Relaxed structures: bilayer PbBi2S4

The layers stand free in vacuum.

One layer alone (2 Bi, 1 Pb and 4 S atoms), relaxed in r2SCAN+rVV10:
7
Lattice="4.0579 0 0 -2.0289 3.5142 0 0 0 37.8" pbc="T T F"
S 0 0 20.275
Bi 2.029 1.171 21.671
S 0 2.343 23.527
Pb 0 0 25.312
S 2.029 1.171 27.097
Bi 0 2.343 28.953
S 0 0 30.349
